Relaxed structures: CH on arsenene

In the stack, the two sheets are strained by up to about 3% to share a cell.

The stack (As14C26H26), relaxed in r2SCAN+rVV10:
66
Lattice="9.2692 0 0 -4.6346 8.0274 0 0 0 20.9838" pbc="T T F"
As 0 0 6.993
As 5.958 1.147 6.991
As 2.649 2.294 6.991
As -0.662 3.441 6.992
As 5.297 4.587 6.991
As 1.986 5.733 6.992
As -1.324 6.881 6.991
As 3.972 0.765 8.385
As 0.663 1.912 8.386
As 6.62 3.058 8.386
As 3.311 4.204 8.385
As 0 5.352 8.385
As -3.31 6.498 8.386
As 2.648 7.645 8.387
H 4.232 0.376 11.315
H 6.727 0.994 11.312
H -0.047 1.611 11.314
H 2.449 2.228 11.312
H 4.945 2.846 11.312
H -1.829 3.463 11.314
H 0.667 4.081 11.313
H 3.162 4.699 11.315
H 5.658 5.315 11.313
H -1.116 5.934 11.313
H 1.379 6.551 11.312
H 3.875 7.168 11.313
H -2.899 7.786 11.313
C 4.232 0.376 12.421
C 6.727 0.994 12.42
C -0.047 1.61 12.421
C 2.449 2.228 12.419
C 4.945 2.846 12.42
C -1.829 3.463 12.42
C 0.667 4.08 12.42
C 3.162 4.699 12.421
C 5.657 5.315 12.42
C -1.116 5.933 12.42
C 1.379 6.551 12.42
C 3.875 7.168 12.42
C -2.899 7.786 12.42
C 0.31 0.17 12.876
C 2.806 0.787 12.876
C 5.301 1.405 12.876
C 7.797 2.022 12.876
C 1.023 2.64 12.876
C 3.519 3.258 12.876
C 6.014 3.875 12.876
C -0.76 4.492 12.876
C 1.736 5.11 12.876
C 4.232 5.727 12.877
C -2.542 6.345 12.876
C -0.047 6.962 12.876
C 2.449 7.58 12.876
H 0.31 0.17 13.983
H 2.805 0.788 13.983
H 5.301 1.405 13.983
H 7.797 2.022 13.983
H 1.023 2.64 13.983
H 3.519 3.257 13.983
H 6.014 3.875 13.983
H -0.759 4.492 13.983
H 1.736 5.11 13.983
H 4.232 5.728 13.983
H -2.542 6.345 13.983
H -0.046 6.962 13.983
H 2.449 7.58 13.982
